Relaxed surfaces of ZrTa2C2 (R-3m)

Miller indices refer to the conventional cell with roughly a = 3.2 Å, c = 23.0 Å. A slab's termination, or an adsorbate's site, needn't be the most stable one. Unless it was free, the lattice is the bulk crystal's, which may come from another functional.

A (01-15) slab with N added as an adsorbate (C16NTa16Zr8), relaxed in RPBE with the first 20 atoms held:
41
Lattice="6.4277 0 0 1.6069 8.9953 0 0 0 22.6294" pbc="T T F"
C 3.213 5.021 6.355
C 6.426 5.021 6.355
C 3.213 1.516 6.452
C 6.427 1.516 6.452
Zr 1.606 3.281 6.499
Zr 4.82 3.281 6.499
Ta 1.605 6.423 6.462
Ta 4.819 6.423 6.462
Ta 1.607 0.122 6.805
Ta 4.821 0.122 6.805
Ta 3.212 5.011 8.665
Ta 6.426 5.011 8.665
C 1.606 3.53 8.785
C 4.82 3.53 8.785
C 1.607 0.111 8.93
C 4.821 0.111 8.93
Zr 3.214 1.844 8.893
Zr 6.427 1.844 8.893
Ta 1.608 7.593 9.127
Ta 4.822 7.593 9.127
Ta 1.611 3.598 11.02
Ta 4.815 3.603 11.022
Zr 1.611 0.356 11.228
Zr 4.816 0.357 11.228
C 3.213 2.091 11.199
C 6.427 2.084 11.201
C 1.6 7.655 11.343
C 4.83 7.659 11.346
Ta 3.215 6.168 11.463
Ta 6.427 6.161 11.483
Ta 6.429 2.061 13.298
Ta 3.213 2.087 13.377
C 4.832 0.677 13.637
Zr 1.599 7.907 13.619
Zr 4.832 7.903 13.62
C 1.597 0.676 13.656
C 3.214 6.285 13.663
Ta 1.671 4.77 13.759
Ta 4.763 4.763 13.762
C 6.43 6.222 13.831
N 3.212 3.692 14.599
